Relaxed structures from a DFT study of interstitial H in amorphous In-Ga-Zn oxide (In:Ga:Zn = 1:1:4)

They can include metastable forms and reference structures, such as a clean host or a free molecule. Learned potentials proposed many of the starting structures, and made any amorphous part.

A periodic cell (Ga12HIn12O84Zn48, charge +1), relaxed in r2SCAN:
157
Lattice="12.4251 0 0 0 12.4251 0 0 0 12.4251" pbc="T T T"
O 2.529 3.261 0.349
Zn 4.033 4.459 0.257
Zn 5.892 9.43 0.31
Zn 5.761 1.612 0.369
O 4.126 0.521 0.455
Zn 10.764 3.372 0.563
O 9.808 10.139 0.565
O 2.256 10.806 0.559
Ga 1.144 12.343 0.785
O 5.655 3.563 0.909
Zn 7.556 4.046 0.889
Ga 10.584 8.506 0.938
O 4.262 8.499 0.993
O 11.071 5.263 1.143
O 2.965 5.973 1.167
Zn 7.487 7.13 1.159
O 11.768 12.041 1.154
O 12.39 8.398 1.306
In 0.775 5.659 1.385
O 9.008 0.346 1.495
O 9.328 7.476 1.778
Zn 8.455 10.797 1.754
O 6.818 9.886 1.9
Ga 2.271 2.624 2.014
Zn 3.307 9.992 2.121
O 1.54 0.942 2.196
O 10.922 2.445 2.201
Ga 10.674 0.636 2.256
Zn 4.413 0.536 2.449
O 6.218 1.265 2.367
In 4.17 7.066 2.55
O 8.337 4.582 2.622
Zn 9.971 5.842 2.651
O 6.351 6.868 2.736
O 1.154 3.847 2.845
Zn 5.563 3.124 2.864
O 3.742 2.396 3.069
Zn 7.765 0.53 3.196
O 2.745 8.58 3.304
Zn 9.434 3.21 3.358
O 0.651 6.429 3.388
Zn 6.665 8.73 3.393
O 3.698 11.473 3.356
In 0.594 8.541 3.491
O 0.639 10.655 3.618
O 8.881 11.302 3.596
Zn 0.005 2.507 3.93
Zn 1.794 12.152 3.873
O 11.136 0.518 4.024
Zn 2.014 5.137 4.117
Zn 7.279 5.529 4.061
O 10.985 8.897 4.104
O 3.658 6.183 4.313
O 8.295 1.934 4.433
O 5.953 4.088 4.469
O 9.607 6.152 4.508
O 10.845 3.337 4.746
In 11.239 10.945 4.654
O 5.322 9.011 4.796
O 1.462 1.38 4.912
O 8.045 8.691 4.919
Zn 4.832 11.005 4.905
Zn 3.186 2.33 4.974
Ga 9.77 7.9 5.034
Ga 8.197 10.583 5.113
H 0.333 6.106 5.214
Zn 10.016 1.554 5.299
Zn 6.654 2.424 5.431
In 3.31 8.403 5.363
O 6.659 11.568 5.425
O 4.876 1.663 5.683
Zn 10.698 4.997 5.668
O 2.66 4.167 5.759
In 4.683 5.138 5.907
O 1.218 8.548 5.851
O 0.07 5.853 6.129
O 6.909 6.011 6.073
O 3.241 10.542 6.07
O 9.67 10.707 6.216
In 6.392 8.016 6.437
O 12.404 11.587 6.401
O 4.426 7.167 6.665
O 10.332 7.847 6.824
Zn 1.374 10.305 6.754
Zn 12.33 7.72 6.941
In 0.857 1.024 6.974
O 10.318 1.244 7.099
O 0.248 2.954 7.114
O 7.331 2.947 7.233
Zn 7.88 4.871 7.322
Zn 6.861 11.563 7.316
Zn 4.355 2.06 7.426
O 9.812 4.884 7.413
In 1.44 4.587 7.497
O 7.195 9.549 7.592
Zn 10.808 11.856 7.56
O 2.817 0.717 7.729
O 4.545 4.161 7.833
Zn 9.163 9.18 7.775
Zn 3.733 11.328 7.8
Zn 8.682 1.807 7.986
Zn 11.006 3.311 7.961
Zn 3.957 7.331 8.529
O 3.931 9.337 8.541
O 5.461 11.574 8.638
O 7.976 0.109 8.663
In 10.391 6.436 8.744
Zn 6.118 3.43 8.795
O 2.463 6.078 8.759
O 1.086 10.348 8.796
O 12.224 4.948 8.865
O 12.149 7.701 8.933
O 10.248 10.507 8.909
O 12.316 0.501 8.98
O 5.77 7.523 9.241
O 8.828 7.739 9.221
O 5.044 1.911 9.301
O 9.824 2.61 9.38
O 7.368 4.718 9.451
Zn 11.819 9.492 9.493
In 5.896 9.626 9.476
Zn 3.154 1.36 9.599
Zn 3.586 4.618 9.605
O 2.349 3.12 9.738
Zn 6.225 0.47 9.826
Zn 2.594 9.589 9.794
Ga 8.949 11.499 9.814
Zn 1.152 6.85 10.034
Ga 0.932 11.853 10.055
Zn 11.211 1.539 10.203
O 2.86 11.847 10.218
Zn 8.826 3.868 10.472
O 7.855 10.202 10.468
O 10.237 5.279 10.561
Ga 11.997 4.672 10.663
In 6.515 6.245 10.664
Ga 8.639 8.56 10.871
O 9.973 0.06 11.058
O 4.46 5.646 11.13
O 2.109 8.278 11.108
O 12.303 10.512 11.183
O 4.96 10.302 11.317
Zn 1.46 2.569 11.374
O 11.924 2.989 11.41
O 0.936 0.66 11.546
O 6.915 0.894 11.492
O 0.721 5.73 11.624
O 10.239 7.958 11.594
O 7.081 8.066 11.84
Ga 3.727 11.527 11.847
Zn 3.447 7.223 12.07
Ga 10.913 11.305 12.147
Zn 8.622 1.167 12.217
Zn 9.789 6.117 12.242
O 8.945 3.071 12.279
O 7.827 5.651 12.256
Zn 1.024 9.277 12.393

A periodic cell (Ga12HIn12O84Zn48, charge +1), relaxed in HSE06:
157
Lattice="12.4251 0 0 0 12.4251 0 0 0 12.4251" pbc="T T T"
Zn 4.029 4.45 0.267
Zn 5.878 9.405 0.297
O 4.122 0.517 0.446
Zn 5.76 1.604 0.374
O 2.506 3.276 0.376
Zn 10.763 3.369 0.574
O 9.817 10.151 0.561
O 2.253 10.807 0.565
Ga 1.142 12.341 0.784
O 5.66 3.563 0.914
Zn 7.561 4.054 0.891
Ga 10.581 8.519 0.928
O 4.248 8.492 1.003
O 11.083 5.258 1.143
O 11.766 12.056 1.149
O 2.964 5.97 1.185
Zn 7.493 7.134 1.152
O 12.378 8.435 1.308
In 0.781 5.637 1.386
O 9.007 0.355 1.484
Zn 8.447 10.802 1.732
O 9.335 7.478 1.76
O 6.825 9.866 1.87
Ga 2.253 2.624 2.028
Zn 3.296 9.992 2.135
O 1.545 0.936 2.193
O 10.916 2.437 2.214
Ga 10.663 0.63 2.256
Zn 4.394 0.541 2.437
O 6.199 1.265 2.367
O 8.344 4.588 2.63
Zn 9.969 5.854 2.643
In 4.161 7.072 2.553
O 6.337 6.873 2.721
Zn 5.543 3.117 2.864
O 1.148 3.851 2.857
O 3.726 2.396 3.07
Zn 7.755 0.545 3.184
O 2.74 8.576 3.316
Zn 9.427 3.206 3.37
O 0.661 6.442 3.365
Zn 6.67 8.734 3.375
O 3.703 11.476 3.36
In 0.593 8.546 3.474
O 0.655 10.651 3.636
O 8.829 11.317 3.571
Zn 12.418 2.518 3.939
Zn 1.797 12.162 3.875
O 11.111 0.492 4.022
Zn 7.246 5.531 4.04
Zn 2.02 5.156 4.112
O 11.002 8.915 4.112
O 3.668 6.188 4.311
O 8.285 1.937 4.433
O 5.932 4.096 4.468
O 9.643 6.177 4.5
In 11.274 10.944 4.671
O 10.837 3.334 4.763
O 5.319 9.001 4.774
O 1.452 1.388 4.922
O 8.055 8.704 4.903
Zn 4.837 10.996 4.904
Zn 3.176 2.347 4.973
Ga 9.78 7.919 5.029
Ga 8.206 10.595 5.098
H 0.331 6.116 5.205
Zn 10.006 1.542 5.294
Zn 6.651 2.447 5.443
In 3.309 8.411 5.364
O 6.659 11.539 5.455
O 4.868 1.689 5.683
Zn 10.691 5.011 5.662
O 2.658 4.189 5.766
In 4.677 5.146 5.907
O 1.23 8.547 5.862
O 0.074 5.858 6.115
O 6.914 6.021 6.062
O 3.258 10.529 6.083
O 9.682 10.724 6.185
In 6.396 8.02 6.387
O 12.424 11.6 6.409
O 4.439 7.178 6.649
O 10.336 7.86 6.814
Zn 1.386 10.303 6.759
Zn 12.326 7.722 6.935
In 0.871 1.029 6.988
O 10.313 1.252 7.097
O 0.272 2.953 7.151
O 7.352 2.962 7.233
Zn 7.891 4.889 7.328
Zn 6.876 11.517 7.34
Zn 4.35 2.062 7.426
O 9.826 4.902 7.419
In 1.426 4.61 7.478
Zn 10.809 11.863 7.546
O 7.19 9.503 7.591
O 2.821 0.71 7.734
O 4.554 4.172 7.825
Zn 9.158 9.161 7.782
Zn 3.744 11.318 7.813
Zn 8.685 1.8 7.998
Zn 11.006 3.311 7.952
Zn 3.966 7.327 8.512
O 3.923 9.326 8.553
O 7.984 0.098 8.668
O 2.463 6.066 8.743
O 5.472 11.545 8.653
Zn 6.125 3.435 8.773
In 10.408 6.433 8.755
O 1.088 10.353 8.802
O 12.24 4.96 8.877
O 12.144 7.704 8.93
O 10.244 10.507 8.891
O 12.324 0.506 8.984
O 8.846 7.72 9.22
O 5.065 1.903 9.282
O 5.745 7.518 9.296
O 9.83 2.618 9.379
O 7.361 4.72 9.465
Zn 11.821 9.502 9.484
In 5.88 9.605 9.483
Zn 3.179 1.346 9.603
Zn 3.574 4.608 9.599
Zn 6.236 0.466 9.821
O 2.378 3.093 9.776
Zn 2.592 9.593 9.807
Ga 8.951 11.482 9.814
Zn 1.15 6.837 10.025
Ga 0.931 11.856 10.057
Zn 11.21 1.539 10.203
O 2.854 11.837 10.229
O 7.856 10.182 10.448
Zn 8.837 3.88 10.473
O 10.252 5.284 10.564
Ga 12.002 4.667 10.67
In 6.498 6.225 10.679
Ga 8.627 8.54 10.86
O 9.971 0.049 11.05
O 4.454 5.628 11.139
O 2.103 8.267 11.106
O 12.3 10.52 11.18
O 4.945 10.294 11.317
Zn 1.46 2.566 11.391
O 11.925 2.988 11.414
O 6.912 0.886 11.496
O 0.943 0.654 11.55
O 0.723 5.722 11.632
O 10.224 7.964 11.595
O 7.077 8.05 11.829
Ga 3.721 11.518 11.853
Zn 3.435 7.211 12.079
Ga 10.918 11.313 12.147
Zn 8.621 1.169 12.204
Zn 9.797 6.121 12.243
O 8.947 3.073 12.28
O 7.829 5.651 12.252
Zn 1.022 9.28 12.383

A periodic cell (Ga12HIn12O84Zn48, charge +1), relaxed in r2SCAN:
157
Lattice="12.4251 0 0 0 12.4251 0 0 0 12.4251" pbc="T T T"
Zn 3.881 4.464 0.299
Zn 5.958 9.456 0.309
O 4.079 0.588 0.412
Zn 5.757 1.628 0.363
Zn 10.697 3.444 0.488
O 2.22 3.459 0.631
O 9.886 10.186 0.603
O 2.282 10.79 0.587
O 5.572 3.588 0.886
Zn 7.507 4.051 0.884
Ga 10.567 8.511 0.892
Ga 1.193 12.335 0.857
O 11.064 5.34 1.036
O 4.337 8.513 1.017
In 0.711 6.102 1.109
O 2.92 6.095 1.083
Zn 7.476 7.134 1.157
O 12.411 8.326 1.169
O 11.793 12.147 1.191
O 9.072 0.42 1.528
O 9.306 7.528 1.772
Zn 8.533 10.834 1.788
O 6.893 9.914 1.892
Zn 3.387 9.981 2.11
Ga 2.099 2.631 2.23
O 10.889 2.61 2.163
Ga 10.743 0.798 2.296
O 1.67 0.853 2.292
Zn 4.299 0.612 2.419
O 6.149 1.297 2.36
O 8.319 4.616 2.605
Zn 9.987 5.878 2.582
In 4.092 7.043 2.565
O 6.293 6.861 2.718
Zn 5.496 3.157 2.839
H 0.006 3.589 2.862
Zn 7.744 0.583 3.123
O 3.672 2.471 3.128
O 0.584 6.456 3.151
O 0.872 3.565 3.327
O 2.727 8.609 3.278
Zn 6.651 8.728 3.347
O 3.774 11.462 3.332
Zn 9.458 3.301 3.406
In 0.591 8.547 3.505
O 0.629 10.658 3.583
O 8.908 11.377 3.62
Zn 7.227 5.522 4.021
O 10.977 8.946 4.033
Zn 1.893 12.028 3.976
O 11.161 0.602 4.08
O 8.238 1.982 4.376
O 9.725 6.16 4.446
O 3.482 6.25 4.368
O 5.879 4.104 4.457
Zn 1.609 5.426 4.463
In 11.242 10.987 4.622
Zn 0.057 2.369 4.828
O 5.329 9.012 4.769
O 10.764 3.322 4.872
O 8.062 8.693 4.865
Zn 4.87 11.013 4.891
Ga 9.797 7.907 4.969
O 1.636 1.169 5.115
Zn 3.237 2.31 5.051
Ga 8.2 10.581 5.083
Zn 9.858 1.522 5.303
In 3.327 8.397 5.346
Zn 6.629 2.443 5.413
O 6.676 11.555 5.444
Zn 10.894 5.102 5.606
O 4.915 1.608 5.729
O 2.661 4.116 5.751
O 1.234 8.546 5.799
In 4.603 5.139 5.879
O 0.287 5.748 6.038
O 6.952 6.015 5.999
O 3.22 10.566 6.028
O 9.666 10.68 6.2
In 6.43 8.01 6.38
O 12.393 11.541 6.426
O 4.478 7.164 6.655
Zn 12.392 7.532 6.807
O 10.382 7.832 6.752
Zn 1.359 10.243 6.775
O 0.271 2.809 6.908
O 10.277 1.216 7.085
In 0.975 0.87 7.158
O 7.353 2.967 7.201
Zn 7.946 4.868 7.209
O 9.865 4.896 7.328
Zn 6.896 11.539 7.331
In 1.412 4.561 7.424
Zn 4.413 2.032 7.477
Zn 10.769 11.834 7.515
O 7.208 9.521 7.579
Zn 9.202 9.174 7.719
Zn 3.796 11.302 7.748
Zn 11.004 3.264 7.818
O 4.539 4.14 7.826
O 2.925 0.691 7.867
Zn 8.656 1.803 7.997
Zn 3.968 7.322 8.507
O 3.95 9.336 8.488
O 8.002 0.096 8.683
O 2.485 6.045 8.718
In 10.398 6.434 8.662
O 5.492 11.566 8.651
Zn 6.147 3.477 8.763
O 12.234 4.748 8.784
O 12.174 7.666 8.848
O 1.101 10.367 8.806
O 10.275 10.502 8.897
O 12.364 0.526 9.044
O 8.854 7.751 9.155
O 5.14 1.924 9.335
O 9.841 2.626 9.326
O 5.728 7.525 9.312
O 7.387 4.76 9.421
Zn 11.853 9.473 9.434
In 5.908 9.616 9.468
Zn 3.574 4.596 9.6
Zn 3.272 1.33 9.734
Zn 2.664 9.668 9.786
Ga 8.99 11.486 9.827
Zn 6.276 0.451 9.855
Zn 1.216 6.917 9.939
O 2.462 3.054 9.975
Ga 0.949 11.858 10.13
Zn 11.198 1.572 10.192
O 2.865 11.792 10.273
Zn 8.832 3.88 10.405
O 10.257 5.292 10.481
O 7.868 10.202 10.457
Ga 12.005 4.647 10.583
In 6.482 6.21 10.686
Ga 8.622 8.542 10.809
O 9.993 0.078 11.065
O 2.17 8.31 11.065
O 4.44 5.615 11.154
O 12.308 10.536 11.188
O 4.982 10.302 11.328
O 11.91 3 11.402
Zn 1.45 2.577 11.539
O 0.709 5.793 11.454
O 0.991 0.661 11.623
O 6.918 0.79 11.565
O 10.214 7.975 11.557
O 7.091 8.06 11.82
Ga 3.754 11.515 11.888
Zn 3.56 7.297 12.022
Zn 9.755 6.127 12.148
Zn 8.628 1.177 12.233
O 8.883 3.093 12.218
Ga 10.959 11.375 12.187
O 7.817 5.652 12.26
Zn 1.066 9.317 12.331

A periodic cell (Ga12HIn12O84Zn48, charge +1), relaxed in HSE06:
157
Lattice="12.4251 0 0 0 12.4251 0 0 0 12.4251" pbc="T T T"
Zn 3.887 4.462 0.306
Zn 5.941 9.432 0.3
O 4.086 0.568 0.41
Zn 5.753 1.623 0.37
Zn 10.704 3.45 0.5
O 2.245 3.435 0.629
O 9.907 10.194 0.611
O 2.276 10.79 0.585
Ga 1.194 12.337 0.846
O 5.584 3.591 0.896
Zn 7.518 4.061 0.887
Ga 10.565 8.515 0.882
O 11.067 5.349 1.036
O 4.316 8.509 1.026
In 0.698 6.124 1.11
O 2.91 6.092 1.095
Zn 7.479 7.143 1.152
O 12.403 8.325 1.158
O 11.795 12.167 1.177
O 9.071 0.421 1.518
O 9.307 7.54 1.765
Zn 8.528 10.827 1.774
O 6.9 9.884 1.866
Zn 3.369 9.984 2.122
Ga 2.094 2.627 2.226
O 10.886 2.604 2.172
O 1.678 0.848 2.277
Ga 10.733 0.792 2.291
Zn 4.294 0.608 2.414
O 6.139 1.298 2.363
O 8.324 4.624 2.619
Zn 9.974 5.894 2.576
In 4.074 7.048 2.566
O 6.272 6.864 2.702
Zn 5.478 3.15 2.843
H 12.405 3.52 2.842
Zn 7.74 0.597 3.12
O 3.659 2.467 3.127
O 0.604 6.48 3.141
O 0.85 3.553 3.296
O 2.726 8.608 3.294
Zn 6.65 8.725 3.338
O 3.771 11.465 3.339
Zn 9.456 3.296 3.418
In 0.596 8.553 3.518
O 0.639 10.653 3.598
O 8.849 11.388 3.6
Zn 7.19 5.527 4.004
O 10.993 8.961 4.045
Zn 1.885 12.05 3.963
O 11.135 0.568 4.067
O 8.237 1.987 4.381
O 9.768 6.186 4.441
O 3.486 6.26 4.37
O 5.855 4.114 4.462
Zn 1.609 5.453 4.467
In 11.266 10.984 4.634
O 5.329 9.001 4.759
Zn 0.079 2.416 4.855
O 10.769 3.322 4.884
O 8.07 8.701 4.856
Zn 4.867 11 4.895
Zn 3.233 2.321 5.046
Ga 9.806 7.924 4.969
O 1.627 1.18 5.124
Ga 8.198 10.587 5.073
Zn 9.871 1.515 5.291
In 3.333 8.397 5.349
Zn 6.631 2.466 5.425
O 6.669 11.527 5.473
Zn 10.89 5.112 5.608
O 4.912 1.635 5.731
O 2.653 4.13 5.758
O 1.245 8.54 5.803
In 4.588 5.142 5.879
O 0.291 5.75 6.042
O 6.969 6.029 5.988
O 3.24 10.543 6.05
O 9.673 10.689 6.172
In 6.435 8.009 6.347
O 12.407 11.548 6.431
O 4.492 7.165 6.643
O 10.386 7.843 6.749
Zn 12.39 7.534 6.805
Zn 1.371 10.242 6.771
O 0.287 2.814 6.929
O 10.276 1.218 7.08
In 0.977 0.874 7.163
O 7.373 2.98 7.206
Zn 7.957 4.881 7.207
O 9.877 4.917 7.34
In 1.405 4.575 7.422
Zn 6.907 11.5 7.354
Zn 4.406 2.033 7.478
Zn 10.763 11.833 7.496
O 7.203 9.482 7.58
Zn 9.197 9.162 7.721
Zn 11.009 3.275 7.824
O 4.544 4.15 7.819
Zn 3.801 11.294 7.77
O 2.919 0.685 7.865
Zn 8.667 1.797 8.003
Zn 3.981 7.316 8.496
O 3.945 9.324 8.506
O 8.009 0.089 8.685
Zn 6.15 3.48 8.743
O 2.486 6.039 8.71
In 10.408 6.439 8.672
O 5.501 11.541 8.668
O 12.25 4.753 8.796
O 12.169 7.666 8.849
O 1.103 10.369 8.807
O 10.269 10.503 8.883
O 12.378 0.534 9.045
O 8.866 7.739 9.155
O 5.148 1.918 9.32
O 9.851 2.63 9.327
O 7.375 4.755 9.445
O 5.715 7.521 9.353
Zn 11.854 9.483 9.424
In 5.895 9.598 9.475
Zn 3.568 4.593 9.599
Zn 3.281 1.327 9.728
Zn 6.284 0.452 9.848
Zn 2.658 9.664 9.795
Ga 8.99 11.475 9.826
Zn 1.212 6.904 9.937
O 2.474 3.046 9.981
Ga 0.951 11.858 10.126
Zn 11.203 1.571 10.195
O 2.862 11.786 10.277
Zn 8.842 3.886 10.408
O 7.868 10.189 10.441
O 10.266 5.297 10.479
Ga 12.006 4.647 10.589
In 6.473 6.196 10.697
Ga 8.607 8.529 10.798
O 9.993 0.067 11.058
O 2.162 8.3 11.066
O 4.44 5.607 11.16
O 12.307 10.544 11.184
O 4.97 10.292 11.327
O 11.914 3.004 11.406
Zn 1.453 2.581 11.537
O 0.703 5.792 11.465
O 1.001 0.66 11.616
O 6.918 0.811 11.559
O 10.195 7.981 11.558
O 7.085 8.048 11.809
Ga 3.748 11.505 11.887
Zn 3.546 7.287 12.031
Zn 9.756 6.129 12.144
Zn 8.629 1.181 12.225
O 8.894 3.099 12.224
Ga 10.964 11.381 12.186
O 7.817 5.658 12.26
Zn 1.06 9.32 12.323

A periodic cell (Ga12HIn12O84Zn48, charge +1), relaxed in r2SCAN:
157
Lattice="12.4251 0 0 0 12.4251 0 0 0 12.4251" pbc="T T T"
Zn 3.809 4.38 0.046
Zn 5.865 9.249 0.124
O 4.044 0.621 0.295
Zn 5.712 1.686 0.33
Zn 10.687 3.389 0.534
O 2.315 10.821 0.642
O 5.518 3.637 0.809
O 1.845 3.675 0.829
Zn 7.436 4.223 0.796
O 10.064 10.2 0.777
Ga 10.677 8.489 0.886
Ga 1.241 12.383 0.884
O 11.111 5.248 1.014
O 3.055 6.035 0.972
O 4.246 8.567 1.037
In 0.863 5.682 1.135
O 0.066 8.412 1.194
O 11.842 12.248 1.181
Zn 7.525 7.211 1.367
O 8.915 0.209 1.514
O 7.129 9.176 1.516
Zn 8.421 10.632 1.613
O 9.469 7.389 1.699
O 10.62 2.445 2.145
Zn 3.422 10.019 2.227
Zn 4.066 0.726 2.32
Ga 10.573 0.653 2.264
O 1.842 0.903 2.29
O 5.96 1.319 2.316
Ga 1.905 2.761 2.409
In 4.147 7.02 2.503
O 8.262 4.636 2.575
Zn 10.077 5.762 2.591
Zn 5.497 3.182 2.781
O 6.255 6.9 2.897
Zn 7.496 0.463 3.043
O 3.605 2.695 3.137
O 0.74 6.471 3.057
Zn 9.291 3.211 3.376
In 0.692 8.512 3.373
O 2.906 8.53 3.419
Zn 6.624 8.91 3.424
O 7.787 10.991 3.387
O 3.819 11.552 3.413
O 0.856 3.677 3.54
H 3.653 4.668 3.488
O 0.787 10.621 3.574
O 3.57 5.55 3.899
O 10.785 0.256 4.014
Zn 7.199 5.493 4.041
O 11.074 8.884 4.011
Zn 1.932 12.072 4.047
O 8.142 1.82 4.287
Zn 1.492 5.308 4.423
O 9.718 6.158 4.419
O 5.913 3.965 4.488
In 11.424 10.846 4.681
Zn 12.41 2.595 4.843
O 10.579 3.261 4.895
Ga 9.812 7.911 4.94
Zn 3.141 2.366 5.034
O 8.085 8.659 4.965
O 5.479 9.252 4.967
O 1.538 1.215 5.121
Ga 8.045 10.594 5.141
Zn 4.865 11.763 5.121
Zn 9.769 1.409 5.254
Zn 6.588 2.269 5.398
In 3.453 8.896 5.443
Zn 10.826 5.071 5.58
O 4.784 1.42 5.684
O 6.75 11.825 5.687
O 2.721 4.123 5.896
In 4.68 5.069 5.894
O 1.342 8.688 5.869
O 0.232 5.797 5.98
O 6.867 5.937 6.013
O 9.661 10.733 6.032
O 3.227 10.937 6.184
O 4.275 7.119 6.284
In 6.404 7.945 6.485
O 12.401 11.578 6.454
Zn 0.02 7.622 6.739
O 10.456 7.872 6.71
O 0.227 2.893 6.898
Zn 1.378 10.324 6.911
O 10.273 1.234 7.048
O 7.335 2.901 7.144
In 0.938 0.95 7.167
Zn 7.923 4.817 7.2
O 9.841 4.921 7.324
In 1.338 4.663 7.388
Zn 10.702 11.848 7.426
Zn 4.365 2.06 7.453
Zn 6.945 11.523 7.513
O 7.287 9.546 7.613
Zn 9.252 9.183 7.654
Zn 10.953 3.281 7.798
O 4.611 4.083 7.868
Zn 8.652 1.787 7.982
Zn 3.774 11.511 7.988
O 2.846 0.933 8.052
Zn 3.912 7.243 8.222
O 3.954 9.218 8.405
In 10.46 6.449 8.635
O 5.841 7.306 8.637
O 2.466 6.008 8.68
O 8.057 0.125 8.783
Zn 6.217 3.349 8.788
O 12.2 4.774 8.812
O 12.223 7.7 8.825
O 10.327 10.535 8.83
O 5.511 11.437 8.799
O 1.153 10.402 8.861
O 12.414 0.593 9.069
O 8.924 7.768 9.078
O 5.23 1.794 9.261
O 9.843 2.628 9.308
O 7.432 4.69 9.373
In 5.929 9.407 9.411
Zn 11.892 9.504 9.441
Zn 3.646 4.653 9.551
Zn 2.754 9.648 9.773
Zn 1.229 6.929 9.945
Ga 9.122 11.534 9.866
Zn 6.315 0.333 9.957
Zn 3.411 1.447 9.958
Ga 1.002 11.912 10.138
Zn 11.203 1.59 10.193
O 2.917 11.813 10.228
Zn 8.875 3.877 10.408
In 6.488 6.24 10.406
O 10.216 5.355 10.514
Ga 11.949 4.698 10.624
O 8.053 10.32 10.623
O 3.006 3.198 10.705
Ga 8.649 8.589 10.701
O 4.497 5.783 10.998
O 2.176 8.327 11.037
O 10.078 0.134 11.13
O 6.804 8.196 11.073
O 12.357 10.582 11.188
O 4.858 10.194 11.252
O 11.895 3.018 11.392
O 0.741 5.78 11.437
O 10.186 8.036 11.547
O 1.106 0.71 11.638
O 6.917 0.797 11.633
Zn 1.404 2.64 11.677
Ga 3.747 11.481 11.876
Zn 3.546 7.303 11.98
O 8.821 3.153 12.227
Zn 9.714 6.179 12.215
Ga 11.02 11.375 12.223
Zn 8.62 1.212 12.299
O 7.697 5.932 12.274
Zn 1.125 9.332 12.337

A periodic cell (Ga12HIn12O84Zn48, charge +1), relaxed in HSE06:
157
Lattice="12.4251 0 0 0 12.4251 0 0 0 12.4251" pbc="T T T"
Zn 3.84 4.389 0.04
Zn 5.854 9.239 0.115
O 4.053 0.599 0.305
Zn 5.713 1.673 0.34
Zn 10.687 3.397 0.538
O 2.307 10.827 0.642
O 5.532 3.634 0.814
O 1.82 3.674 0.846
Zn 7.448 4.236 0.79
O 10.066 10.217 0.784
Ga 10.662 8.506 0.886
Ga 1.238 12.389 0.875
O 11.11 5.255 1.008
O 3.063 6.021 0.974
O 4.24 8.561 1.048
In 0.866 5.656 1.123
O 0.044 8.459 1.198
O 11.84 12.262 1.164
Zn 7.525 7.218 1.362
O 8.915 0.218 1.508
O 7.118 9.178 1.507
Zn 8.408 10.637 1.6
O 9.464 7.406 1.703
O 10.616 2.441 2.144
Zn 3.409 10.018 2.238
Zn 4.07 0.717 2.323
Ga 10.571 0.652 2.255
O 1.823 0.907 2.284
O 5.961 1.315 2.321
Ga 1.9 2.759 2.416
In 4.128 7.019 2.504
O 8.263 4.638 2.584
Zn 10.062 5.778 2.582
Zn 5.483 3.17 2.782
O 6.233 6.891 2.874
Zn 7.507 0.469 3.042
O 0.755 6.488 3.013
O 3.597 2.679 3.133
In 0.682 8.52 3.338
Zn 9.291 3.204 3.379
O 2.894 8.525 3.423
Zn 6.631 8.892 3.42
O 7.781 10.993 3.378
O 3.808 11.555 3.422
H 3.643 4.677 3.506
O 0.877 3.681 3.559
O 0.788 10.614 3.587
O 3.556 5.558 3.906
O 10.773 0.232 3.998
Zn 7.161 5.493 4.027
O 11.098 8.89 4.033
Zn 1.917 12.087 4.027
O 8.14 1.821 4.296
Zn 1.484 5.335 4.404
O 9.752 6.177 4.415
O 5.887 3.971 4.493
In 11.434 10.848 4.682
Zn -0.001 2.616 4.863
O 10.586 3.264 4.898
Ga 9.822 7.92 4.942
Zn 3.139 2.369 5.031
O 8.095 8.661 4.957
O 5.475 9.191 4.962
O 1.537 1.214 5.134
Ga 8.046 10.589 5.122
Zn 4.848 11.785 5.141
Zn 9.787 1.408 5.238
Zn 6.59 2.289 5.408
In 3.453 8.884 5.439
Zn 10.82 5.079 5.582
O 4.786 1.429 5.694
O 6.739 11.782 5.697
O 2.741 4.111 5.923
In 4.673 5.067 5.909
O 1.368 8.686 5.9
O 0.247 5.795 5.974
O 6.864 5.936 6.011
O 9.659 10.728 6.012
O 3.259 10.912 6.211
O 4.265 7.106 6.286
In 6.394 7.93 6.481
O 12.412 11.582 6.451
Zn 0.026 7.621 6.732
O 10.463 7.874 6.708
O 0.238 2.894 6.913
Zn 1.396 10.332 6.91
O 10.27 1.229 7.038
In 0.938 0.954 7.172
O 7.349 2.905 7.153
Zn 7.926 4.823 7.21
O 9.848 4.939 7.33
In 1.337 4.667 7.378
Zn 10.696 11.839 7.398
Zn 4.352 2.071 7.46
Zn 6.951 11.479 7.521
O 7.277 9.506 7.624
Zn 9.249 9.172 7.653
Zn 10.957 3.293 7.798
O 4.619 4.087 7.877
Zn 8.663 1.773 7.982
Zn 3.776 11.518 8.013
O 2.839 0.936 8.054
Zn 3.905 7.23 8.216
O 3.943 9.192 8.44
In 10.47 6.456 8.637
O 5.837 7.288 8.631
O 2.46 5.989 8.68
O 8.063 0.107 8.775
Zn 6.22 3.343 8.779
O 12.212 4.781 8.809
O 12.219 7.702 8.826
O 10.325 10.539 8.816
O 5.518 11.408 8.808
O 1.161 10.416 8.865
O 0.006 0.608 9.071
O 8.944 7.768 9.084
O 5.232 1.783 9.256
O 9.85 2.631 9.301
O 7.422 4.688 9.392
In 5.898 9.379 9.4
Zn 11.899 9.519 9.423
Zn 3.646 4.654 9.56
Zn 2.746 9.648 9.794
Zn 6.327 0.327 9.942
Zn 1.222 6.918 9.942
Ga 9.131 11.53 9.864
Zn 3.418 1.454 9.959
Ga 1.005 11.921 10.136
Zn 11.206 1.593 10.192
O 2.917 11.817 10.232
Zn 8.887 3.885 10.402
In 6.487 6.244 10.399
O 10.225 5.362 10.504
Ga 11.949 4.697 10.617
O 3.017 3.2 10.721
Ga 8.646 8.594 10.693
O 8.09 10.328 10.66
O 4.508 5.793 10.996
O 6.798 8.203 11.044
O 2.159 8.318 11.044
O 10.083 0.136 11.12
O 12.353 10.598 11.182
O 4.832 10.18 11.253
O 11.898 3.024 11.387
O 0.736 5.771 11.439
O 1.125 0.717 11.636
O 6.917 0.818 11.617
O 10.167 8.041 11.561
Zn 1.406 2.651 11.683
Ga 3.737 11.475 11.878
Zn 3.535 7.303 11.99
O 8.828 3.159 12.222
Zn 9.72 6.186 12.206
Ga 11.015 11.38 12.219
Zn 8.618 1.214 12.288
O 7.696 5.945 12.264
Zn 1.111 9.343 12.328
